Relaxed structures from a DFT study of an O vacancy near the interface of amorphous HfO2 on amorphous InGaZnO4

They can include metastable forms and reference structures, such as a clean host or a free molecule. Learned potentials proposed many of the starting structures, and made any amorphous part.

A periodic cell (Ga20Hf40In20O159Zn20, charge +1, net moment 1 μB), relaxed in r2SCAN:
259
Lattice="11 0 0 0 11 0 0 0 26.3517" pbc="T T T"
O 7.862 1.068 0.016
O 6.02 8.418 0.034
O 4.189 5.777 0.344
In 1.705 9.379 0.338
O 5.127 0.139 0.443
Ga 0.839 4.401 0.716
O 3.429 8.318 0.702
In 9.484 2.236 0.899
O 10.29 5.518 0.941
Zn 5.173 2.107 0.97
O 0.311 7.924 1.072
Zn 6.894 7.478 1.525
O 7.485 9.837 1.523
O 7.087 5.428 1.69
O 8.81 7.463 1.724
In 4.881 9.631 1.846
In 1.81 1.098 1.938
In 9.589 9.692 1.867
O 0.679 10.326 1.893
O 0.692 2.896 1.976
O 1.787 5.416 2.017
Zn 7.221 0.665 2.06
O 3.601 2.207 2.176
O 6.585 2.461 2.294
Ga 8.899 5.528 2.266
In 3.591 6.629 2.253
Ga 0.624 6.836 2.517
O 9.232 0.863 2.611
O 9.159 3.685 2.701
O 5.343 7.773 2.757
O 3.186 10.5 2.782
Zn 2.883 3.806 2.923
Zn 6.137 4.206 2.944
O 1.962 7.884 3.173
O 4.445 4.922 3.426
O 5.8 10.926 3.416
O 10.332 6.068 3.624
Ga 1.667 9.679 3.605
Zn 4.191 1.01 3.708
In 0.038 3.913 3.804
Zn 8.112 2.468 3.896
O 10.143 9.305 3.898
O 1.202 0.625 4.104
O 7.678 6.066 4.453
In 10.165 0.398 4.619
O 1.924 4.08 4.596
In 9.111 7.657 4.678
In 5.751 7.258 4.76
O 3.643 6.848 4.939
Ga 6.803 10.444 4.852
O 6.705 3.358 4.97
O 7.264 8.711 4.956
O 8.134 0.752 5.216
O 10.185 2.654 5.205
O 3.693 1.797 5.385
O 2.079 9.478 5.453
In 3.633 4.826 5.559
Ga 7.269 4.876 5.842
In 2.006 0.661 6.127
Zn 5.376 2.227 6.091
Ga 2.99 8.034 6.142
O 5.944 0.136 6.339
O 5.654 5.675 6.282
O 10.948 10.762 6.508
O 9.913 7.576 6.586
O 4.76 8.489 6.707
Zn 0.406 8.841 6.858
Ga 10.62 3.087 6.955
Ga 7.712 1.017 7.099
O 0.069 4.797 7.45
O 8.33 4.919 7.355
O 1.827 7.464 7.43
Ga 4.868 10.16 7.483
O 0.978 1.949 7.637
O 3.289 4.522 7.591
Ga 9.748 6.112 7.644
O 6.443 2.299 7.691
Zn 5.555 6.981 7.741
O 3.133 10.74 7.731
O 9.174 2.2 7.776
Zn 1.744 5.628 8.107
O 8.445 10.618 8.053
In 10.376 0.43 8.466
O 7.209 7.273 8.694
In 7.774 3.504 8.916
O 0.586 9.571 8.867
O 5.745 10.417 9.056
Zn 2.004 2.286 9.199
Ga 4.195 4.537 9.281
O 4.511 6.454 9.271
In 7.564 9.203 9.258
Ga 2.38 10.007 9.283
Zn 5.487 1.394 9.45
O 10.255 6.681 9.376
O 3.922 2.672 9.565
O 6.083 4.484 10.038
O 3.643 8.909 10.031
O 2.412 5.388 10.137
Ga 10.891 8.35 10.092
O 2.154 0.474 10.318
O 7.162 1.974 10.266
O 10.066 0.96 10.446
O 8.983 3.98 10.606
In 6.333 6.6 10.559
Ga 3.16 7.138 10.558
O 9.267 9.054 10.618
Ga 9.622 5.693 10.813
O 1.324 2.754 10.989
O 1.395 7.902 11.075
O 6.502 8.771 11.113
Ga 4.928 9.831 11.123
In 8.254 0.62 11.345
O 5.081 0.655 11.339
Zn 0.632 0.598 11.567
In 3.404 1.822 11.585
Zn 6.787 3.343 11.703
Ga 1.718 4.408 11.663
O 8.172 6.43 11.656
O 10.992 5.188 11.928
O 4.562 6.73 11.903
O 3.506 3.891 12.168
In 9.864 3.187 12.416
In 8.562 8.431 12.552
O 0.295 9.941 12.577
O 4.251 9.379 12.809
O 7.922 2.135 12.895
Ga 4.498 5.195 12.883
Ga 1.054 8.307 12.951
O 8.096 10.489 13.049
O 10.768 1.534 13.232
O 6.226 4.51 13.186
O 2.651 0.988 13.335
O 2.017 6.665 13.412
O 10.388 7.469 13.359
Zn 5.541 8.223 13.504
O 1.184 3.904 13.615
Zn 7.789 5.781 13.743
O 7.24 7.61 13.903
Zn 10.233 10.685 13.936
O 9.384 4.556 14.002
Hf 0.208 5.71 14.111
Zn 3.264 10.295 14.131
Hf 1.423 2.099 14.442
Hf 7.434 0.935 14.621
O 4.267 5.462 14.722
O 1.858 8.821 14.736
O 5.678 2.213 15.054
Hf 3.005 7.091 15.213
Hf 5.699 4.196 15.387
O 4.744 8.135 15.366
O 8.969 10.836 15.416
O 0.673 0.276 15.539
O 8.445 2.319 15.739
O 6.099 10.767 15.721
O 2.896 2.578 15.825
O 7.355 5.191 15.775
O 1.643 5.668 15.791
O 10.188 5.997 15.909
O 0.115 2.739 15.954
O 3.344 10.685 16.046
Hf 9.23 4.215 16.202
Hf 4.534 1.205 16.481
Hf 10.013 1.105 16.58
Hf 1.349 9.714 16.691
Hf 5.876 8.982 16.781
O 7.556 7.986 16.989
O 2.464 7.828 17.113
O 10.824 8.25 17.118
O 5.389 4.192 17.325
Hf 1.8 3.314 17.441
Hf 0.61 6.393 17.407
O 10.938 4.334 17.605
O 10.505 10.581 17.88
O 5.862 1.371 18.005
O 8.406 4.563 18.012
O 5.148 7.317 18.007
Hf 6.873 6.041 18.101
O 3.491 2.193 18.228
Hf 9.093 8.707 18.182
O 9.413 1.999 18.324
O 2.159 5.12 18.437
O 2.304 10.21 18.356
O 5.121 9.811 18.52
O 8.014 10.362 18.601
O 1.068 2.002 18.718
Hf 3.514 8.346 18.934
Hf 5.271 3.115 19.088
O 8.236 7.071 19.199
Hf 9.985 3.828 19.324
O 10.729 6.032 19.358
O 1.532 7.812 19.515
Hf 9.715 0.468 19.645
Hf 2.584 0.807 19.634
Hf 6.339 0.174 19.729
O 6.018 5.147 19.701
O 6.883 2.367 20.112
O 10.009 8.75 20.058
Hf 1.625 5.824 20.263
O 4.566 1.192 20.354
O 3.546 6.71 20.453
O 0.568 0.081 20.553
O 8.789 4.753 20.625
O 3.151 9.685 20.576
O 4.166 3.743 20.69
O 0.672 4.072 20.735
O 9.758 2.259 20.809
O 8.171 0.164 20.938
Hf 9.405 6.694 20.957
Hf 0.859 9.098 20.997
O 2.298 1.893 21.392
O 6.006 9.893 21.42
Hf 4.899 5.545 21.486
Hf 7.654 3.396 21.649
O 0.47 6.886 21.811
O 7.934 7.803 21.793
Hf 0.456 2.361 21.909
Hf 4.144 2.292 22.261
O 6.691 5.08 22.307
Hf 4.21 9.285 22.328
Hf 7.957 9.738 22.361
O 5.164 7.366 22.645
O 2.104 8.755 22.609
O 10.13 9.466 22.622
O 6.167 2.429 22.821
O 4.032 0.237 22.851
O 9.106 5.826 22.903
O 4.019 4.38 23.029
O 8.732 2.948 23.294
O 0.573 0.897 23.459
O 0.442 3.514 23.532
Hf 7.246 6.734 23.482
Hf 1.263 7.292 23.724
O 8.487 0.126 23.963
O 7.231 8.766 24.068
O 3.288 2.192 24.268
Hf 9.666 4.508 24.409
O 2.881 6.475 24.442
Hf 10.367 10.499 24.393
O 4.005 9.276 24.498
O 6.083 0.367 24.558
Hf 7.296 2.038 24.573
O 5.748 5.903 24.791
O 10.976 6.151 24.831
Hf 4.091 0.283 24.901
O 0.616 8.809 24.947
Hf 1.179 2.114 25.023
Hf 3.956 4.379 25.062
O 8.332 6.257 25.264
Hf 4.486 7.436 25.408
O 8.21 3.613 25.65
O 5.515 3.153 25.678
Hf 7.213 10.064 25.758
O 10.772 0.854 25.935
O 10.723 3.369 25.904
O 9.246 9.332 25.935
O 2.229 3.781 25.964
O 2.349 0.448 26.106
Hf 9.872 7.292 26.144
Zn 6.824 4.91 26.181

A periodic cell (Ga20Hf40In20O159Zn20, charge +2), relaxed in HSE06:
259
Lattice="11 0 0 0 11 0 0 0 26.3517" pbc="T T T"
O 7.873 1.078 0.027
O 6.015 8.439 0.056
In 1.7 9.395 0.344
O 4.191 5.801 0.357
O 5.143 0.144 0.462
Ga 0.87 4.397 0.723
O 3.418 8.338 0.706
In 9.502 2.21 0.881
Zn 5.194 2.108 0.981
O 10.356 5.55 0.957
O 0.258 7.994 1.101
Zn 6.893 7.449 1.51
O 7.545 9.831 1.512
O 7.105 5.399 1.692
O 8.803 7.431 1.716
In 4.889 9.622 1.834
In 1.846 1.098 1.947
In 9.624 9.673 1.858
O 0.706 10.346 1.916
Zn 7.24 0.65 2.049
O 0.774 2.915 2.009
O 1.806 5.434 2.016
O 3.622 2.2 2.2
Ga 8.924 5.513 2.231
In 3.588 6.641 2.25
O 6.585 2.439 2.35
Ga 0.61 6.832 2.485
O 9.254 0.876 2.616
O 9.199 3.68 2.676
O 5.345 7.765 2.75
O 3.213 10.495 2.787
Zn 2.881 3.807 2.916
Zn 6.138 4.204 2.948
O 1.949 7.879 3.154
O 4.446 4.92 3.447
O 5.83 10.889 3.411
O 10.335 6.058 3.616
Ga 1.706 9.675 3.59
Zn 4.231 0.996 3.704
In 0.053 3.916 3.799
Zn 8.129 2.466 3.877
O 10.097 9.299 3.893
O 1.215 0.615 4.118
O 7.678 6.063 4.486
In 10.182 0.382 4.602
O 1.93 4.099 4.599
In 5.767 7.248 4.742
In 9.108 7.638 4.667
Ga 6.833 10.425 4.847
O 3.667 6.885 4.917
O 6.737 3.35 4.997
O 7.264 8.688 4.96
O 8.163 0.725 5.221
O 10.206 2.66 5.192
O 3.726 1.748 5.397
O 2.087 9.475 5.436
In 3.61 4.888 5.537
Ga 7.261 4.875 5.864
In 2.022 0.638 6.115
Zn 5.411 2.198 6.088
Ga 3.007 8.051 6.132
O 5.974 0.117 6.33
O 5.646 5.684 6.264
O 10.953 10.74 6.492
O 9.92 7.528 6.56
O 4.763 8.493 6.705
Zn 0.406 8.809 6.838
Ga 10.636 3.055 6.945
Ga 7.731 0.991 7.097
O 0.07 4.765 7.446
O 8.323 4.905 7.373
O 1.833 7.433 7.376
O 3.315 4.53 7.549
Ga 4.883 10.16 7.472
O 0.995 1.921 7.607
Ga 9.758 6.081 7.636
O 6.475 2.272 7.694
Zn 5.548 6.984 7.735
O 3.139 10.71 7.712
O 9.194 2.178 7.77
Zn 1.753 5.609 8.093
O 8.453 10.595 8.054
In 10.384 0.388 8.437
O 7.187 7.291 8.694
O 0.599 9.536 8.845
In 7.793 3.468 8.924
O 5.759 10.413 9.035
Zn 2.022 2.256 9.177
Ga 4.209 4.533 9.256
O 4.509 6.437 9.258
In 7.558 9.202 9.264
Ga 2.385 9.993 9.272
O 10.241 6.653 9.367
Zn 5.501 1.384 9.466
O 3.934 2.683 9.542
O 6.108 4.485 10.003
O 3.639 8.9 10.034
O 2.407 5.383 10.11
Ga 10.893 8.324 10.072
O 2.153 0.468 10.284
O 7.177 1.957 10.282
O 10.091 0.905 10.399
In 6.328 6.602 10.547
O 8.969 3.962 10.636
Ga 3.164 7.123 10.551
O 9.271 9.023 10.593
Ga 9.607 5.681 10.816
O 1.355 2.747 10.962
O 1.392 7.888 11.056
O 6.496 8.774 11.094
Ga 4.921 9.82 11.131
O 5.033 0.646 11.309
In 8.324 0.675 11.37
Zn 0.645 0.598 11.555
In 3.39 1.837 11.568
Ga 1.714 4.402 11.637
O 8.16 6.434 11.635
Zn 6.829 3.378 11.697
O 10.99 5.177 11.914
O 4.558 6.71 11.871
O 3.493 3.898 12.164
In 9.874 3.226 12.478
In 8.576 8.441 12.526
O 0.302 9.938 12.565
O 4.271 9.384 12.822
O 7.948 2.158 12.903
Ga 4.492 5.197 12.88
Ga 1.052 8.305 12.935
O 8.103 10.502 13.016
O 10.775 1.544 13.203
O 6.22 4.522 13.182
O 2.64 1 13.31
O 10.388 7.468 13.33
O 2.018 6.679 13.405
O 1.159 3.902 13.607
Zn 5.576 8.276 13.551
Zn 7.778 5.805 13.761
O 7.274 7.644 13.885
Zn 10.27 10.693 13.944
O 9.386 4.588 14.01
Hf 0.222 5.725 14.109
Zn 3.25 10.311 14.118
Hf 1.429 2.101 14.444
Hf 7.443 0.942 14.626
O 4.274 5.477 14.712
O 1.86 8.828 14.729
O 5.688 2.222 15.068
Hf 3.014 7.112 15.207
Hf 5.696 4.206 15.393
O 4.762 8.14 15.385
O 8.974 10.852 15.4
O 0.669 0.277 15.527
O 8.459 2.326 15.737
O 6.107 10.773 15.724
O 2.898 2.583 15.821
O 7.358 5.188 15.768
O 1.651 5.697 15.777
O 10.204 5.999 15.907
O 0.126 2.734 15.956
O 3.338 10.705 16.037
Hf 9.233 4.228 16.205
Hf 4.545 1.206 16.487
Hf 10.015 1.11 16.58
Hf 1.364 9.719 16.693
Hf 5.895 8.985 16.803
O 7.571 7.986 17.009
O 2.477 7.843 17.107
O 10.838 8.252 17.128
O 5.403 4.202 17.331
Hf 1.807 3.311 17.444
Hf 0.621 6.393 17.403
O 10.947 4.335 17.599
O 10.513 10.586 17.875
O 5.869 1.373 18.015
O 8.419 4.577 18.011
O 5.167 7.33 18.021
Hf 6.884 6.046 18.125
O 3.502 2.197 18.223
Hf 9.11 8.707 18.194
O 9.43 2.002 18.324
O 2.157 5.124 18.431
O 2.32 10.21 18.359
O 5.131 9.818 18.523
O 8.029 10.361 18.61
O 1.087 2.009 18.726
Hf 3.522 8.352 18.936
Hf 5.28 3.113 19.092
O 8.247 7.078 19.216
Hf 10.001 3.83 19.324
O 10.74 6.031 19.36
O 1.547 7.81 19.511
Hf 9.729 0.469 19.646
Hf 2.591 0.811 19.637
Hf 6.351 0.18 19.735
O 6.028 5.143 19.713
O 6.884 2.366 20.125
O 10.027 8.751 20.067
Hf 1.629 5.826 20.259
O 4.571 1.193 20.356
O 3.544 6.696 20.46
O 0.586 0.077 20.551
O 8.807 4.751 20.628
O 3.162 9.674 20.58
O 4.189 3.737 20.703
O 0.68 4.077 20.746
O 9.788 2.255 20.798
O 8.187 0.16 20.94
Hf 9.415 6.696 20.959
Hf 0.881 9.093 20.991
O 2.31 1.895 21.4
O 6.022 9.902 21.428
Hf 4.9 5.544 21.493
Hf 7.651 3.416 21.648
O 0.483 6.899 21.811
O 7.955 7.808 21.812
Hf 0.469 2.365 21.911
Hf 4.156 2.289 22.267
O 6.693 5.091 22.315
Hf 4.226 9.29 22.333
Hf 7.965 9.742 22.367
O 5.176 7.374 22.638
O 2.116 8.761 22.612
O 10.133 9.476 22.639
O 6.182 2.439 22.838
O 4.05 0.24 22.864
O 9.105 5.821 22.909
O 4.024 4.379 23.037
O 8.747 2.951 23.272
O 0.581 0.909 23.471
O 0.445 3.51 23.549
Hf 7.249 6.74 23.485
Hf 1.277 7.306 23.726
O 8.495 0.138 23.975
O 7.241 8.772 24.078
O 3.3 2.188 24.28
Hf 9.686 4.504 24.392
Hf 10.382 10.501 24.39
O 2.889 6.487 24.452
O 4.022 9.282 24.499
O 6.095 0.374 24.579
Hf 7.327 2.025 24.555
O 5.747 5.921 24.802
O 10.976 6.169 24.824
Hf 4.107 0.285 24.909
Hf 1.195 2.12 25.029
O 0.641 8.822 24.956
Hf 3.967 4.394 25.064
O 8.337 6.256 25.275
Hf 4.485 7.449 25.418
O 8.23 3.604 25.622
O 5.516 3.183 25.712
Hf 7.234 10.065 25.762
O 10.788 0.858 25.944
O 10.736 3.372 25.935
O 9.264 9.329 25.92
O 2.244 3.786 25.964
O 2.363 0.449 26.125
Hf 9.87 7.294 26.134
Zn 6.835 4.886 26.168

A periodic cell (Ga20Hf40In20O159Zn20), relaxed in HSE06:
259
Lattice="11 0 0 0 11 0 0 0 26.3517" pbc="T T T"
O 7.88 1.086 0.001
O 6.033 8.426 0.016
O 4.181 5.788 0.323
In 1.706 9.377 0.338
O 5.121 0.141 0.439
Ga 0.832 4.388 0.714
O 3.436 8.335 0.687
In 9.504 2.221 0.911
O 10.279 5.504 0.902
Zn 5.163 2.113 0.981
O 0.348 7.887 1.032
Zn 6.902 7.493 1.526
O 7.497 9.851 1.495
O 7.105 5.442 1.682
O 8.826 7.474 1.683
In 4.881 9.639 1.842
In 9.582 9.695 1.873
O 0.675 10.304 1.883
In 1.797 1.084 1.957
O 0.682 2.878 1.962
O 1.788 5.409 1.996
Zn 7.229 0.674 2.071
O 3.578 2.196 2.176
Ga 8.915 5.521 2.244
In 3.597 6.627 2.236
O 6.57 2.46 2.298
Ga 0.635 6.829 2.503
O 9.239 0.849 2.603
O 9.169 3.677 2.682
O 5.339 7.785 2.741
O 3.183 10.492 2.767
Zn 2.899 3.813 2.926
Zn 6.161 4.215 2.959
O 1.973 7.876 3.15
O 4.452 4.947 3.39
O 5.806 10.912 3.41
O 10.329 6.068 3.59
Ga 1.686 9.666 3.602
Zn 4.192 1.001 3.705
In 0.043 3.905 3.802
Zn 8.147 2.482 3.934
O 10.108 9.288 3.89
O 1.189 0.59 4.098
O 7.678 6.065 4.452
In 10.161 0.364 4.625
O 1.926 4.089 4.587
In 5.748 7.25 4.743
In 9.1 7.645 4.692
O 3.65 6.848 4.946
O 7.25 8.7 4.948
Ga 6.798 10.436 4.857
O 6.717 3.366 4.976
O 8.137 0.733 5.221
O 10.182 2.643 5.192
O 3.688 1.735 5.398
O 2.074 9.458 5.445
In 3.639 4.831 5.556
Ga 7.269 4.885 5.851
In 1.999 0.637 6.127
Zn 5.366 2.24 6.097
Ga 2.995 8.03 6.149
O 5.949 0.125 6.347
O 5.661 5.694 6.277
O 10.945 10.743 6.51
O 9.914 7.546 6.585
O 4.749 8.493 6.72
Ga 10.617 3.064 6.949
Zn 0.403 8.819 6.861
Ga 7.705 1.004 7.102
O 8.315 4.916 7.378
O 1.828 7.453 7.426
O 0.063 4.774 7.451
Ga 4.862 10.162 7.486
O 0.968 1.928 7.635
O 3.301 4.531 7.595
Ga 9.748 6.088 7.647
O 6.442 2.281 7.706
Zn 5.548 6.986 7.745
O 3.12 10.716 7.734
O 9.17 2.191 7.778
Zn 1.745 5.614 8.089
O 8.436 10.612 8.067
In 10.364 0.414 8.459
O 7.188 7.293 8.719
In 7.77 3.489 8.921
O 0.58 9.555 8.879
O 5.731 10.404 9.065
Zn 2.009 2.269 9.193
Ga 4.194 4.539 9.284
O 4.508 6.455 9.288
In 7.555 9.209 9.277
Ga 2.37 9.999 9.286
O 10.239 6.653 9.387
Zn 5.487 1.389 9.459
O 3.919 2.678 9.579
O 6.08 4.491 10.05
Ga 10.884 8.323 10.085
O 3.622 8.907 10.06
O 2.416 5.385 10.16
O 2.156 0.468 10.319
O 7.157 1.974 10.283
O 10.056 0.927 10.439
In 6.325 6.603 10.557
Ga 3.158 7.131 10.57
O 9.265 9.021 10.627
O 8.954 3.964 10.651
Ga 9.603 5.677 10.827
O 1.332 2.742 10.994
O 1.381 7.886 11.082
O 6.494 8.771 11.13
Ga 4.92 9.832 11.126
O 5.062 0.653 11.343
In 8.256 0.638 11.355
Zn 0.625 0.603 11.555
In 3.396 1.823 11.58
Zn 6.801 3.365 11.702
Ga 1.711 4.396 11.66
O 8.155 6.421 11.666
O 10.981 5.174 11.937
O 4.561 6.72 11.919
O 3.49 3.879 12.201
In 9.848 3.197 12.455
In 8.55 8.43 12.542
O 0.325 9.956 12.598
O 4.253 9.387 12.817
O 7.919 2.136 12.914
Ga 4.49 5.185 12.889
Ga 1.04 8.308 12.946
O 8.129 10.498 13.053
O 10.765 1.551 13.243
O 6.216 4.508 13.212
O 2.656 1.008 13.341
O 2.004 6.68 13.427
O 10.38 7.474 13.358
Zn 5.538 8.22 13.5
O 1.173 3.912 13.63
Zn 7.777 5.796 13.75
O 7.246 7.63 13.904
Zn 10.221 10.697 13.925
O 9.379 4.567 14.019
Hf 0.208 5.719 14.11
Zn 3.247 10.304 14.12
Hf 1.423 2.105 14.442
Hf 7.44 0.941 14.634
O 4.261 5.464 14.728
O 1.853 8.823 14.751
O 5.684 2.219 15.079
Hf 3.002 7.1 15.215
Hf 5.694 4.203 15.393
O 4.746 8.13 15.37
O 8.968 10.851 15.429
O 0.673 0.281 15.549
O 8.459 2.326 15.744
O 6.097 10.771 15.726
O 2.896 2.579 15.834
O 7.35 5.193 15.787
O 1.64 5.683 15.792
O 10.192 6 15.913
O 0.13 2.738 15.969
O 3.342 10.692 16.044
Hf 9.227 4.225 16.205
Hf 4.534 1.204 16.489
Hf 10.021 1.109 16.585
Hf 1.358 9.716 16.688
Hf 5.876 8.98 16.781
O 7.558 7.995 17.001
O 2.467 7.832 17.117
O 10.828 8.253 17.127
O 5.395 4.2 17.334
Hf 1.798 3.312 17.443
Hf 0.61 6.393 17.406
O 10.936 4.336 17.605
O 10.502 10.583 17.883
O 5.861 1.373 18.012
O 8.41 4.569 18.014
O 5.156 7.325 18.01
Hf 6.875 6.042 18.111
O 3.495 2.196 18.229
Hf 9.098 8.711 18.187
O 9.424 2 18.329
O 2.147 5.125 18.434
O 2.314 10.207 18.356
O 5.127 9.814 18.514
O 8.023 10.365 18.613
O 1.078 2 18.718
Hf 3.512 8.353 18.935
Hf 5.275 3.114 19.092
O 8.24 7.075 19.2
Hf 9.989 3.828 19.325
O 10.73 6.036 19.358
O 1.537 7.816 19.517
Hf 9.721 0.469 19.648
Hf 2.587 0.806 19.636
Hf 6.345 0.178 19.732
O 6.017 5.148 19.703
O 6.882 2.369 20.119
O 10.012 8.754 20.058
Hf 1.62 5.831 20.26
O 4.568 1.193 20.352
O 3.537 6.696 20.448
O 0.58 0.077 20.545
O 8.792 4.748 20.619
O 3.164 9.685 20.571
O 4.18 3.739 20.694
O 0.672 4.079 20.731
O 9.776 2.258 20.805
O 8.177 0.17 20.938
Hf 9.406 6.69 20.953
Hf 0.857 9.097 20.998
O 2.303 1.897 21.389
O 6.02 9.902 21.416
Hf 4.895 5.545 21.488
Hf 7.649 3.407 21.655
O 0.471 6.897 21.806
O 7.951 7.809 21.796
Hf 0.464 2.37 21.912
Hf 4.149 2.291 22.263
O 6.687 5.088 22.302
Hf 4.223 9.291 22.324
Hf 7.97 9.744 22.361
O 5.174 7.374 22.611
O 2.117 8.752 22.593
O 10.143 9.476 22.615
O 6.168 2.443 22.821
O 4.043 0.241 22.85
O 9.099 5.817 22.886
O 4.013 4.383 23.024
O 8.727 2.954 23.289
O 0.571 0.909 23.452
O 0.443 3.517 23.529
Hf 7.249 6.742 23.473
Hf 1.27 7.306 23.725
O 8.49 0.117 23.96
O 7.234 8.773 24.054
O 3.288 2.189 24.261
Hf 9.664 4.52 24.41
O 2.889 6.491 24.43
Hf 10.375 10.504 24.394
O 4.022 9.28 24.478
O 6.086 0.384 24.566
Hf 7.291 2.058 24.581
O 5.747 5.921 24.779
O 10.97 6.169 24.804
Hf 4.093 0.284 24.902
O 0.642 8.835 24.932
Hf 1.182 2.114 25.021
Hf 3.948 4.395 25.056
O 8.34 6.266 25.237
Hf 4.491 7.452 25.412
O 8.194 3.638 25.622
O 5.499 3.169 25.678
Hf 7.226 10.077 25.748
O 10.781 0.85 25.923
O 10.712 3.355 25.896
O 2.217 3.789 25.945
O 9.26 9.333 25.918
O 2.349 0.442 26.093
Hf 9.87 7.298 26.143
Zn 6.82 4.925 26.177
